Relaxed structures: P63/mmc Mg(0001) on P6/mmm LaZn5(0001)

3 cells of Mg(0001) on 1 of LaZn5(0001), with [01-10] along [11-20]; the film is strained by −0.6% and −0.6% in the plane and +0.4% along its normal. The learned potential PET-MAD placed the film on the substrate, for up to three pairs of terminations. DFT then relaxed up to 6 Å on each side of the interface, with the rest of the substrate held and the rest of the film rigid, and the same atoms of each slab alone.

The interface (3 La, 15 Mg and 15 Zn atoms), relaxed in r2SCAN+rVV10:
33
Lattice="5.4098 0 0 -2.7049 4.685 0 0 0 36" pbc="T T F"
La 0.001 0.002 6.513
Zn 2.709 1.568 6.506
Zn 0 3.121 6.503
Zn 2.696 0 8.592
Zn -1.352 2.342 8.597
Zn 1.349 2.341 8.593
La 0 0.002 10.699
Zn 2.702 1.559 10.689
Zn 0.001 3.123 10.689
Zn 1.35 2.343 12.778
Zn 4.054 2.342 12.789
Zn -0.003 4.684 12.79
La 2.7 4.683 14.81
Zn 2.69 1.566 14.885
Zn 0.006 3.115 14.885
Zn 1.341 2.331 16.982
Zn 4.045 2.347 16.97
Zn 0.002 4.681 16.97
Mg 2.698 4.684 18.385
Mg 2.684 1.563 19.273
Mg 0.001 3.112 19.273
Mg 3.642 0.013 21.702
Mg 0.878 1.54 21.71
Mg -1.826 3.171 21.7
Mg 5.402 0.006 24.264
Mg 2.697 1.568 24.264
Mg -0.008 3.129 24.264
Mg 3.599 0.002 26.867
Mg 0.894 1.564 26.867
Mg 3.599 3.126 26.867
Mg 5.403 0.006 29.492
Mg 2.698 1.568 29.492
Mg -0.007 3.13 29.492

The strained slab of P63/mmc Mg(0001) alone (15 Mg atoms), relaxed in r2SCAN+rVV10:
15
Lattice="5.4098 0 0 -2.7049 4.685 0 0 0 24" pbc="T T F"
Mg 2.689 1.563 6.779
Mg -0.018 3.122 6.777
Mg 2.69 4.684 6.78
Mg 3.591 0.002 9.398
Mg 0.885 1.563 9.401
Mg 3.591 3.123 9.404
Mg 5.394 0.002 11.995
Mg 2.689 1.564 11.995
Mg -0.016 3.125 11.995
Mg 0.886 1.56 14.599
Mg 3.591 3.122 14.599
Mg 0.886 4.684 14.599
Mg 5.394 0.002 17.223
Mg 2.689 1.564 17.223
Mg -0.016 3.126 17.223

The interface (3 La, 15 Mg and 15 Zn atoms), relaxed in r2SCAN+rVV10:
33
Lattice="5.4098 0 0 -2.7049 4.685 0 0 0 38.4" pbc="T T F"
Zn 1.352 2.348 7.558
Zn 4.053 2.34 7.559
Zn 0 4.683 7.56
La 0.001 0.001 9.649
Zn 2.703 1.562 9.725
Zn 0.001 3.123 9.724
Zn 2.705 0 11.77
Zn -1.351 2.341 11.771
Zn 1.353 2.344 11.772
La -2.704 4.683 13.842
Zn 2.7 1.562 13.853
Zn 0.006 3.118 13.853
Zn 1.355 2.339 15.956
Zn 4.057 2.341 15.958
Zn 0.006 4.681 15.958
La 2.708 4.679 17.718
Zn 2.696 1.557 18.224
Zn 0.011 3.107 18.224
Mg 4.483 1.594 20.554
Mg 1.781 3.068 20.555
Mg -0.846 4.671 20.554
Mg 2.711 1.564 23.145
Mg 0.016 3.12 23.145
Mg -2.696 4.681 23.123
Mg 1.815 0 25.716
Mg -0.89 1.562 25.716
Mg 1.815 3.124 25.716
Mg 2.717 1.558 28.319
Mg 0.012 3.12 28.319
Mg -2.693 4.682 28.319
Mg 1.815 0.001 30.943
Mg -0.89 1.562 30.943
Mg 1.815 3.124 30.943

The slab of P6/mmm LaZn5(0001) alone (3 La and 15 Zn atoms), relaxed in r2SCAN+rVV10:
18
Lattice="5.4098 0 0 -2.7049 4.685 0 0 0 24" pbc="T T F"
Zn 1.352 2.348 6.76
Zn 4.053 2.34 6.761
Zn 0 4.683 6.762
La 0.001 0.001 8.851
Zn 2.703 1.562 8.927
Zn 0.001 3.123 8.926
Zn 2.705 0 10.972
Zn -1.351 2.341 10.973
Zn 1.353 2.344 10.974
La 0 0 13.069
Zn 2.696 1.567 13.069
Zn 0.01 3.118 13.07
Zn 2.705 0 15.155
Zn -1.352 2.343 15.156
Zn 1.353 2.343 15.177
La 0 0 17.242
Zn 2.712 1.557 17.291
Zn -0.008 3.128 17.291
